Relaxed structures from a DFT study of a regular O atom near the interface of amorphous HfO2 on amorphous InGa3Zn2O8

They can include metastable forms and reference structures, such as a clean host or a free molecule. Learned potentials proposed many of the starting structures, and made any amorphous part.

A reaction's end (Ga30HHf40In10O160Zn20, charge +1), relaxed in r2SCAN:
261
Lattice="11 0 0 0 11 0 0 0 25.96" pbc="T T T"
O 6.264 8.383 0.002
Ga 0.851 4.833 0.187
O 0.628 1.335 0.386
Ga 1.801 9.358 0.549
O 4.508 5.733 0.73
O 4.281 10.986 0.662
O 0.489 8.085 0.837
O 10.267 5.83 0.946
O 3.436 8.452 0.907
Zn 4.766 1.887 0.975
In 9.735 2.43 1.094
O 7.691 9.956 1.306
Zn 7.28 0.844 1.708
O 1.828 5.512 1.665
O 7.179 5.86 1.699
Zn 7.074 7.966 1.774
In 9.787 9.804 1.816
O 1.05 10.372 1.942
Ga 1.413 1.299 2.127
O 6.208 2.623 2.137
Zn 5.702 4.578 2.057
Ga 4.5 9.772 2.091
O 3.165 2.035 2.181
Ga 0.51 6.779 2.263
O 9.021 7.783 2.333
O 0.598 3.041 2.382
O 9.336 0.85 2.469
O 8.896 3.722 2.547
Ga 8.896 5.61 2.518
In 3.469 6.767 2.453
Zn 2.639 3.852 2.698
O 5.231 8.079 2.856
O 5.784 0.057 2.994
O 1.718 7.85 3.161
O 4.25 4.913 3.381
O 3.354 10.169 3.486
Zn 7.536 2.888 3.606
O 10.593 5.805 3.556
Zn 4.077 1.021 3.691
Ga 1.513 9.66 3.725
Ga 0.18 4.082 3.882
O 10.319 9.639 3.988
O 1.179 0.763 4.059
O 8.18 6.048 4.283
In 10.096 0.807 4.495
In 9.065 7.949 4.483
Ga 6.759 10.651 4.481
O 1.915 4.287 4.57
Ga 5.452 7.876 4.708
O 7.105 8.883 4.704
O 3.49 6.915 4.894
O 8.044 0.962 4.955
O 10.254 2.981 5.032
O 6.633 3.546 5.122
Ga 3.488 5.059 5.169
O 3.719 1.954 5.278
Ga 7.228 5.191 5.548
O 1.64 9.348 5.6
O 5.906 6.435 5.723
O 5.907 0.242 6.009
In 1.931 1.208 5.994
Ga 2.781 8.055 6.132
Zn 5.092 2.887 6.185
O 4.6 8.704 6.365
O 9.752 7.906 6.453
O 10.831 0.34 6.564
Zn 0.01 9.343 6.659
Ga 7.491 1.109 6.776
Ga 10.505 3.407 6.794
O 4.109 4.527 6.85
Ga 4.768 10.391 7.136
O 1.121 2.66 7.27
O 10.556 5.146 7.335
O 7.944 5.222 7.284
O 3.056 0.019 7.411
Zn 5.707 7.26 7.408
O 6.364 2.334 7.599
O 9.156 2.329 7.587
Ga 9.137 6.634 7.624
O 2.07 7.477 7.733
O 8.346 10.787 7.835
Ga 9.979 0.644 8.241
Zn 0.963 5.923 8.264
O 7.425 7.68 8.267
In 7.766 3.607 8.649
O 0.389 9.852 8.675
O 5.786 10.438 8.661
Ga 4.269 4.682 8.773
Zn 1.912 2.625 8.932
O 4.609 6.654 8.887
Ga 7.465 9.456 8.889
Ga 2.21 10.334 8.902
Zn 5.514 1.545 9.21
O 3.865 2.888 9.163
O 10.212 6.931 9.216
Ga 2.899 7.417 9.461
O 2.43 5.515 9.584
O 3.489 9.199 9.617
O 6.1 4.616 9.666
O 1.971 0.786 9.959
Ga 10.729 8.702 10.016
O 9.989 1.081 10.092
O 7.261 2.035 10.108
In 6.343 6.686 10.209
O 8.965 9.369 10.161
O 8.92 4.153 10.447
O 6.451 8.877 10.528
O 1.352 7.864 10.615
O 1.296 3.197 10.662
Ga 9.573 5.893 10.678
Ga 4.889 9.946 10.705
O 4.87 0.776 10.846
Ga 8.395 0.963 11.063
Zn 0.598 0.378 11.219
In 3.301 2.03 11.246
O 8.169 6.868 11.209
Zn 7.055 3.556 11.397
Ga 1.939 4.884 11.364
O 0.036 5.32 11.618
O 3.591 4.055 11.708
Ga 7.983 8.812 11.713
In 10.47 3.175 11.751
O 5.06 6.739 11.871
O 0.056 9.589 11.908
O 7.8 10.72 12.258
O 4.583 9.484 12.445
Ga 1.087 8.006 12.511
O 8.084 2.173 12.647
Ga 4.742 5.124 12.571
O 10.761 1.313 12.739
O 2.556 0.841 12.816
O 2.109 6.294 12.82
O 6.248 4.168 12.958
H 8.601 2.825 13.195
Zn 5.677 8.096 13.218
O 1.238 3.633 13.271
O 10.543 7.307 13.363
O 7.592 8.268 13.405
Zn 10.222 10.41 13.45
Zn 3.349 10.201 13.616
O 9.637 4.065 13.683
Hf 0.214 5.416 13.827
Hf 1.388 1.847 14.104
O 2.047 8.592 14.063
Hf 7.265 0.684 14.161
O 4.301 5.226 14.414
Zn 8.875 7.351 14.542
O 5.582 1.971 14.685
Hf 3.136 6.894 14.727
O 8.838 10.604 14.791
Hf 5.765 3.974 15.02
O 4.87 7.92 14.971
O 0.49 10.876 15.017
O 8.303 2.067 15.338
O 1.616 5.603 15.34
O 6.016 10.554 15.3
O 2.831 2.32 15.481
O 10.047 5.837 15.546
O 3.218 10.532 15.516
O 0.102 2.32 15.647
O 7.362 4.991 15.559
Hf 9.171 3.971 15.813
Hf 9.839 0.821 16.114
Hf 4.496 0.952 16.126
O 7.898 7.784 16.175
Hf 1.473 9.461 16.157
Hf 6.122 8.792 16.452
O 2.612 7.649 16.593
O 10.919 8.052 16.647
O 5.388 3.913 16.99
Hf 1.752 2.988 17.137
O 10.941 4.114 17.105
Hf 0.663 6.179 17.069
O 5.425 7.138 17.538
O 10.171 10.344 17.471
O 5.885 1.174 17.588
O 8.432 4.238 17.688
Hf 9.103 8.462 17.733
Hf 6.844 5.6 17.761
O 9.435 1.794 17.881
O 3.446 1.884 17.877
O 4.914 9.667 17.935
O 7.484 9.699 17.855
O 2.126 10.067 17.877
O 2.17 4.81 17.999
Hf 3.628 8.059 18.432
O 0.978 1.731 18.481
O 8.21 6.822 18.678
Hf 5.246 2.83 18.777
Hf 10.014 3.616 18.92
O 10.72 5.755 18.905
O 1.609 7.497 18.974
Hf 10.041 0.376 19.24
Hf 6.373 10.924 19.203
Hf 2.642 0.48 19.31
O 6.052 4.754 19.378
O 10.101 8.435 19.528
O 3.793 6.445 19.668
O 6.882 2.075 19.772
Hf 1.743 5.602 19.918
O 4.591 0.909 19.967
O 3.211 9.407 20.082
O 8.326 10.782 20.1
O 0.752 10.774 20.168
O 0.704 3.864 20.295
O 8.82 4.505 20.264
O 9.843 2.044 20.445
O 4.172 3.427 20.419
Hf 9.43 6.486 20.443
Hf 0.936 8.755 20.517
O 6.105 9.735 20.916
O 2.331 1.6 21.101
Hf 4.712 5.312 21.163
Hf 7.563 3.235 21.277
O 0.378 6.774 21.264
O 8.024 7.676 21.305
Hf 0.525 2.263 21.534
O 2.624 5.566 21.737
Hf 8.066 9.617 21.799
Hf 4.339 9.033 21.859
O 10.242 9.456 21.918
Hf 4.18 1.999 21.99
O 6.609 4.893 21.958
O 5.261 7.167 22.005
O 2.258 8.419 22.142
O 6.195 2.124 22.492
O 9.109 5.71 22.469
O 4.198 10.953 22.509
O 8.679 2.796 22.913
O 4.219 3.962 22.888
Hf 7.208 6.667 22.94
O 0.458 3.462 23.115
Hf 1.609 6.742 23.075
O 0.409 0.918 23.227
O 7.153 8.701 23.472
O 8.643 10.748 23.477
Hf 10.635 10.135 23.73
Hf 9.641 4.361 23.851
O 3.151 1.709 24.003
O 0.313 8.193 23.962
O 4.254 8.915 24.007
Hf 7.09 2.191 24.397
O 3.084 6.347 24.4
O 0.288 5.776 24.506
O 5.774 5.953 24.455
Hf 3.913 10.856 24.551
O 6.058 0.302 24.68
Hf 1.255 2.166 24.662
O 8.445 6.614 24.731
Hf 4.125 4.47 24.773
O 8.002 3.942 25.019
O 1.913 10.297 24.952
Hf 7.476 9.938 25.138
Hf 4.614 7.448 25.35
O 5.409 2.993 25.39
Hf 10.173 7.347 25.392
O 10.652 3.486 25.516
O 2.313 3.811 25.466
O 9.583 9.41 25.491
Zn 7.194 5.491 25.798
O 8.195 1.297 25.886

A reaction's end (Ga30HHf40In10O160Zn20, charge +1), relaxed in HSE06:
261
Lattice="11 0 0 0 11 0 0 0 25.96" pbc="T T T"
O 6.226 8.426 0.013
Ga 0.841 4.849 0.166
O 0.626 1.35 0.404
Ga 1.781 9.374 0.559
O 4.487 5.753 0.734
O 4.277 10.998 0.663
O 0.454 8.115 0.85
O 10.253 5.848 0.929
O 3.412 8.468 0.91
Zn 4.758 1.898 0.99
In 9.748 2.447 1.107
O 7.709 9.974 1.278
O 1.806 5.524 1.646
Zn 7.287 0.855 1.682
O 7.169 5.861 1.694
Zn 7.063 7.977 1.762
In 9.778 9.811 1.817
O 1.038 10.383 1.954
Ga 1.403 1.301 2.143
O 6.207 2.632 2.137
Zn 5.688 4.591 2.067
Ga 4.485 9.78 2.087
O 3.148 2.041 2.188
Ga 0.497 6.785 2.251
O 8.999 7.796 2.337
O 0.59 3.04 2.394
In 3.449 6.774 2.448
O 9.337 0.861 2.468
O 8.902 3.741 2.547
Ga 8.884 5.629 2.517
Zn 2.608 3.86 2.696
O 5.203 8.086 2.854
O 5.773 0.058 2.973
O 1.71 7.853 3.142
O 4.215 4.928 3.37
O 10.582 5.809 3.536
O 3.337 10.176 3.477
Zn 7.538 2.896 3.599
Zn 4.056 1.02 3.693
Ga 1.504 9.657 3.723
Ga 0.152 4.087 3.878
O 10.289 9.646 3.976
O 1.159 0.76 4.074
O 8.176 6.07 4.277
In 10.078 0.8 4.492
In 9.036 7.971 4.479
Ga 6.744 10.656 4.455
O 1.886 4.297 4.567
Ga 5.429 7.888 4.702
O 7.081 8.892 4.681
O 8.026 0.959 4.942
O 3.467 6.917 4.889
O 10.251 2.974 5.029
O 6.607 3.581 5.089
Ga 3.452 5.072 5.158
O 3.69 1.954 5.279
Ga 7.208 5.216 5.527
O 1.609 9.322 5.588
O 5.89 6.456 5.716
O 5.877 0.24 5.972
In 1.906 1.229 5.99
Ga 2.762 8.048 6.126
Zn 5.069 2.913 6.153
O 4.573 8.709 6.342
O 9.723 7.913 6.442
O 10.802 0.329 6.564
Zn 10.998 9.337 6.674
Ga 7.446 1.104 6.752
Ga 10.475 3.414 6.789
O 4.074 4.538 6.837
Ga 4.746 10.394 7.106
O 7.946 5.227 7.241
O 1.071 2.629 7.291
O 10.557 5.154 7.304
O 3.033 0.018 7.387
Zn 5.683 7.27 7.407
O 6.326 2.33 7.56
O 9.108 2.35 7.556
Ga 9.137 6.623 7.603
O 2.065 7.452 7.72
O 8.309 10.798 7.813
Ga 9.918 0.692 8.19
Zn 0.961 5.908 8.252
O 7.409 7.678 8.26
In 7.69 3.63 8.606
O 5.769 10.419 8.619
O 0.413 9.806 8.685
Ga 4.266 4.695 8.759
Zn 1.938 2.606 8.919
O 4.581 6.675 8.891
Ga 7.446 9.454 8.866
Ga 2.211 10.327 8.882
Zn 5.495 1.545 9.201
O 3.859 2.901 9.175
O 10.202 6.926 9.205
Ga 2.874 7.406 9.453
O 6.058 4.657 9.596
O 2.413 5.499 9.596
O 3.462 9.185 9.605
O 1.984 0.761 9.97
O 9.967 1.074 10.035
Ga 10.714 8.664 10.001
O 7.207 2.07 10.068
O 8.951 9.383 10.146
In 6.344 6.681 10.195
O 8.903 4.209 10.285
O 6.435 8.877 10.51
O 1.29 3.184 10.641
O 1.336 7.81 10.625
Ga 9.559 5.889 10.661
Ga 4.861 9.917 10.692
O 4.843 0.734 10.812
Ga 8.353 1.019 11.029
Zn 0.536 0.278 11.098
In 3.311 2.005 11.248
O 8.168 6.887 11.191
Ga 1.899 4.861 11.367
Zn 7.257 3.563 11.453
In 10.46 3.034 11.614
O 10.95 5.224 11.662
Ga 7.962 8.853 11.681
O 3.533 4.015 11.775
O 5.12 6.646 11.89
O 0.026 9.517 11.891
O 7.714 10.81 12.246
O 8.569 2.333 12.372
O 4.524 9.382 12.401
Ga 1.078 7.969 12.516
Ga 4.786 5.026 12.56
O 10.964 1.199 12.701
O 2.055 6.244 12.833
O 2.751 0.924 12.928
O 6.282 4.063 12.979
Zn 5.686 8.056 13.196
O 1.084 3.593 13.287
H 8.997 3.482 13.411
O 10.549 7.272 13.409
O 7.595 8.321 13.369
Zn 10.304 10.439 13.445
Zn 3.402 10.192 13.618
O 9.436 4.239 13.864
Hf 0.217 5.389 13.868
Hf 1.414 1.814 14.108
O 2.058 8.559 14.06
Hf 7.297 0.698 14.163
O 4.348 5.211 14.405
Zn 8.892 7.418 14.508
O 5.626 1.975 14.726
Hf 3.159 6.868 14.721
O 8.891 10.643 14.75
O 4.893 7.9 14.966
Hf 5.8 3.977 15.066
O 0.542 10.887 15.063
O 8.341 2.087 15.329
O 6.087 10.559 15.281
O 1.646 5.586 15.351
O 2.846 2.311 15.518
O 3.273 10.501 15.524
O 0.112 2.347 15.647
O 10.114 5.784 15.642
O 7.362 4.992 15.695
Hf 9.19 3.948 15.985
Hf 9.872 0.828 16.11
Hf 4.511 0.953 16.137
O 7.948 7.828 16.142
Hf 1.528 9.43 16.156
Hf 6.142 8.783 16.447
O 2.655 7.624 16.591
O 10.964 8.047 16.675
O 5.379 3.903 17.031
Hf 0.691 6.158 17.091
Hf 1.774 2.965 17.163
O 10.97 4.077 17.196
O 10.135 10.343 17.469
O 5.9 1.164 17.595
O 5.465 7.133 17.552
Hf 9.121 8.45 17.737
O 8.439 4.231 17.811
Hf 6.84 5.576 17.818
O 9.478 1.819 17.87
O 3.464 1.86 17.89
O 4.926 9.655 17.915
O 7.481 9.659 17.868
O 2.154 10.024 17.884
O 2.191 4.797 18.013
Hf 3.652 8.045 18.441
O 1.01 1.67 18.48
O 8.23 6.813 18.684
Hf 5.25 2.799 18.806
Hf 10.058 3.615 19.005
O 10.752 5.742 18.95
O 1.641 7.48 18.989
Hf 10.077 0.379 19.225
Hf 6.394 10.909 19.2
Hf 2.667 0.446 19.314
O 6.095 4.696 19.445
O 10.122 8.414 19.535
O 3.817 6.415 19.667
O 6.893 2.056 19.79
Hf 1.768 5.591 19.931
O 4.611 0.901 19.965
O 3.247 9.391 20.085
O 8.356 10.774 20.079
O 0.771 10.751 20.168
O 0.757 3.833 20.317
O 9.903 2.019 20.447
O 4.183 3.418 20.447
O 8.876 4.504 20.359
Hf 9.445 6.5 20.472
Hf 0.948 8.742 20.521
O 6.123 9.74 20.905
O 2.361 1.559 21.105
Hf 4.708 5.314 21.2
Hf 7.509 3.275 21.276
O 0.393 6.772 21.282
O 8.033 7.685 21.32
Hf 0.566 2.221 21.547
O 2.637 5.583 21.753
Hf 8.08 9.629 21.788
Hf 4.362 9.043 21.872
O 10.256 9.45 21.922
Hf 4.187 1.999 22.013
O 6.6 4.926 22
O 5.256 7.179 22.006
O 2.268 8.428 22.139
O 6.191 2.15 22.511
O 9.108 5.764 22.542
O 4.235 10.96 22.529
O 8.664 2.802 22.881
O 4.212 3.966 22.907
Hf 7.201 6.704 22.967
O 0.48 3.438 23.115
Hf 1.614 6.765 23.084
O 0.422 0.915 23.242
O 7.096 8.749 23.436
O 8.656 10.736 23.471
Hf 10.644 10.133 23.732
Hf 9.67 4.322 23.806
O 3.155 1.705 24.01
O 0.335 8.206 23.98
O 4.232 8.922 24.015
Hf 7.085 2.232 24.411
O 3.073 6.355 24.416
O 0.273 5.784 24.494
O 5.758 5.98 24.47
Hf 3.921 10.858 24.565
O 6.081 0.328 24.706
Hf 1.265 2.164 24.683
Hf 4.12 4.493 24.786
O 8.377 6.784 24.779
O 8.012 4.003 24.963
O 1.917 10.32 24.972
Hf 7.479 9.932 25.117
O 5.408 3.024 25.406
Hf 10.165 7.359 25.389
Hf 4.596 7.464 25.366
O 10.651 3.491 25.51
O 2.308 3.817 25.465
O 9.595 9.435 25.483
Zn 7.216 5.53 25.788
O 8.21 1.378 25.892

A reaction's end (Ga30HHf40In10O160Zn20, charge +1), relaxed in HSE06:
261
Lattice="11 0 0 0 11 0 0 0 25.96" pbc="T T T"
O 6.247 8.398 0.006
Ga 0.844 4.846 0.165
O 0.629 1.349 0.401
Ga 1.79 9.37 0.56
O 4.496 5.75 0.727
O 4.29 10.992 0.664
O 0.463 8.11 0.847
O 10.262 5.85 0.932
O 3.424 8.464 0.905
Zn 4.757 1.897 0.983
In 9.747 2.437 1.105
O 7.707 9.962 1.285
O 1.816 5.518 1.645
Zn 7.287 0.846 1.693
O 7.179 5.859 1.698
Zn 7.066 7.971 1.77
In 9.778 9.804 1.827
O 1.04 10.38 1.955
Ga 1.407 1.299 2.142
O 6.202 2.632 2.139
Zn 5.689 4.592 2.055
Ga 4.493 9.779 2.091
O 3.154 2.038 2.19
Ga 0.507 6.78 2.251
O 0.594 3.033 2.401
In 3.46 6.772 2.437
O 9.004 7.79 2.35
O 9.338 0.854 2.475
O 8.904 3.735 2.543
Ga 8.895 5.623 2.523
Zn 2.617 3.86 2.695
O 5.211 8.084 2.857
O 5.784 0.056 2.992
O 1.723 7.848 3.142
O 4.226 4.931 3.37
O 10.596 5.802 3.537
O 3.344 10.177 3.477
Zn 7.531 2.912 3.592
Zn 4.065 1.023 3.695
Ga 1.512 9.654 3.723
Ga 0.168 4.082 3.887
O 10.297 9.64 3.985
O 1.169 0.757 4.08
O 8.198 6.05 4.298
In 10.09 0.801 4.499
In 9.041 7.963 4.489
Ga 6.751 10.65 4.478
O 1.904 4.297 4.57
Ga 5.436 7.873 4.706
O 7.085 8.883 4.691
O 3.488 6.919 4.9
O 8.045 0.938 4.972
O 10.259 2.976 5.039
O 6.634 3.562 5.115
Ga 3.473 5.069 5.161
O 3.716 1.94 5.294
Ga 7.232 5.2 5.555
O 1.62 9.319 5.588
O 5.912 6.444 5.719
O 5.895 0.233 6.005
In 1.925 1.217 5.999
Ga 2.777 8.053 6.133
Zn 5.093 2.899 6.178
O 4.59 8.704 6.36
O 9.734 7.908 6.451
O 10.816 0.337 6.576
Zn 0.004 9.342 6.666
Ga 7.468 1.09 6.775
Ga 10.505 3.406 6.798
O 4.106 4.535 6.839
Ga 4.756 10.387 7.132
O 1.114 2.646 7.279
O 10.561 5.145 7.328
O 7.951 5.216 7.287
O 3.04 0.001 7.401
Zn 5.702 7.262 7.406
O 6.369 2.331 7.595
O 9.157 2.345 7.602
Ga 9.142 6.627 7.62
O 2.078 7.467 7.731
O 8.329 10.793 7.845
Ga 9.951 0.662 8.233
Zn 0.96 5.929 8.265
O 7.418 7.678 8.265
O 5.78 10.429 8.648
In 7.76 3.606 8.652
O 0.404 9.83 8.681
Ga 4.274 4.687 8.765
Zn 1.917 2.624 8.938
O 4.606 6.651 8.892
Ga 7.46 9.446 8.886
Ga 2.209 10.333 8.904
Zn 5.514 1.551 9.214
O 3.865 2.901 9.164
O 10.205 6.916 9.218
Ga 2.894 7.414 9.457
O 2.43 5.513 9.586
O 3.479 9.195 9.621
O 6.107 4.627 9.651
O 1.971 0.784 9.96
Ga 10.731 8.69 10.014
O 9.966 1.063 10.083
O 7.251 2.051 10.12
In 6.338 6.685 10.21
O 8.966 9.348 10.154
O 8.926 4.142 10.458
O 6.447 8.876 10.52
O 1.349 7.848 10.617
O 1.287 3.198 10.667
Ga 9.569 5.884 10.681
Ga 4.883 9.94 10.702
O 4.849 0.766 10.83
Ga 8.384 0.978 11.066
Zn 0.57 0.377 11.189
In 3.299 2.024 11.245
O 8.162 6.86 11.191
Zn 7.084 3.576 11.413
Ga 1.939 4.881 11.361
O 0.033 5.319 11.626
O 3.582 4.04 11.715
Ga 7.979 8.815 11.697
In 10.486 3.185 11.777
O 5.077 6.712 11.877
O 0.062 9.58 11.899
O 7.796 10.728 12.249
O 4.583 9.47 12.435
Ga 1.088 7.995 12.509
Ga 4.736 5.105 12.576
O 10.786 1.318 12.731
O 8.102 2.172 12.656
O 2.587 0.858 12.829
O 2.109 6.284 12.82
O 6.235 4.147 12.971
H 8.623 2.813 13.207
Zn 5.683 8.088 13.212
O 1.239 3.632 13.281
O 10.552 7.301 13.368
O 7.599 8.269 13.381
Zn 10.252 10.418 13.449
Zn 3.354 10.196 13.606
O 9.648 4.057 13.693
Hf 0.224 5.414 13.832
Hf 1.404 1.844 14.107
O 2.054 8.581 14.056
Hf 7.279 0.681 14.167
O 4.303 5.219 14.416
Zn 8.883 7.37 14.532
O 5.6 1.967 14.708
Hf 3.142 6.89 14.727
O 8.856 10.613 14.78
Hf 5.762 3.969 15.033
O 4.88 7.906 14.968
O 0.501 10.866 15.022
O 8.329 2.062 15.341
O 1.621 5.612 15.343
O 6.029 10.55 15.301
O 2.845 2.315 15.488
O 10.058 5.827 15.549
O 3.225 10.527 15.51
O 7.361 4.976 15.573
O 0.139 2.302 15.665
Hf 9.17 3.972 15.82
Hf 9.855 0.816 16.116
Hf 4.503 0.939 16.133
O 7.915 7.801 16.166
Hf 1.494 9.448 16.155
Hf 6.126 8.781 16.456
O 2.628 7.65 16.591
O 10.931 8.046 16.659
O 5.398 3.916 17.008
Hf 1.755 2.974 17.14
O 10.941 4.104 17.108
Hf 0.659 6.164 17.07
O 5.442 7.128 17.544
O 10.146 10.338 17.475
O 5.886 1.166 17.596
O 8.44 4.232 17.697
Hf 9.103 8.455 17.736
Hf 6.843 5.575 17.781
O 9.456 1.793 17.88
O 3.451 1.875 17.875
O 4.912 9.655 17.926
O 7.473 9.675 17.866
O 2.131 10.059 17.874
O 2.159 4.804 17.995
Hf 3.634 8.046 18.436
O 0.993 1.715 18.484
O 8.216 6.811 18.678
Hf 5.245 2.812 18.787
Hf 10.023 3.613 18.928
O 10.728 5.742 18.915
O 1.619 7.487 18.977
Hf 10.049 0.376 19.239
Hf 6.374 10.912 19.202
Hf 2.643 0.469 19.308
O 6.072 4.721 19.401
O 10.104 8.417 19.531
O 3.794 6.419 19.659
O 6.877 2.062 19.785
Hf 1.743 5.595 19.916
O 4.59 0.904 19.963
O 3.223 9.394 20.078
O 8.331 10.774 20.09
O 0.757 10.76 20.161
O 0.713 3.853 20.298
O 8.834 4.496 20.279
O 9.869 2.033 20.439
O 4.179 3.421 20.429
Hf 9.43 6.483 20.445
Hf 0.934 8.745 20.512
O 6.108 9.736 20.913
O 2.337 1.586 21.102
Hf 4.7 5.311 21.175
Hf 7.532 3.256 21.273
O 0.38 6.771 21.265
O 8.029 7.676 21.312
Hf 0.537 2.253 21.534
O 2.622 5.573 21.737
Hf 8.067 9.617 21.791
Hf 4.343 9.039 21.862
O 10.244 9.455 21.915
Hf 4.179 1.996 21.995
O 6.595 4.91 21.97
O 5.25 7.173 21.998
O 2.258 8.421 22.132
O 6.187 2.143 22.504
O 9.097 5.717 22.485
O 4.21 10.957 22.519
O 8.664 2.8 22.895
O 4.207 3.963 22.89
Hf 7.199 6.68 22.942
O 0.459 3.448 23.117
Hf 1.609 6.755 23.07
O 0.41 0.918 23.235
O 7.124 8.719 23.451
O 8.645 10.735 23.472
Hf 10.633 10.135 23.724
Hf 9.649 4.343 23.827
O 3.149 1.706 24.007
O 0.329 8.204 23.969
O 4.241 8.922 24.007
Hf 7.082 2.216 24.404
O 3.077 6.353 24.401
O 0.278 5.783 24.491
O 5.763 5.969 24.459
Hf 3.918 10.86 24.558
O 6.074 0.315 24.694
Hf 1.256 2.165 24.671
O 8.422 6.69 24.736
Hf 4.119 4.484 24.768
O 7.998 3.977 24.982
O 1.923 10.316 24.974
Hf 7.476 9.928 25.122
O 5.401 3.013 25.397
Hf 10.172 7.357 25.385
Hf 4.603 7.459 25.351
O 10.648 3.492 25.517
O 2.306 3.818 25.455
O 9.585 9.418 25.48
Zn 7.21 5.521 25.789
O 8.201 1.354 25.896
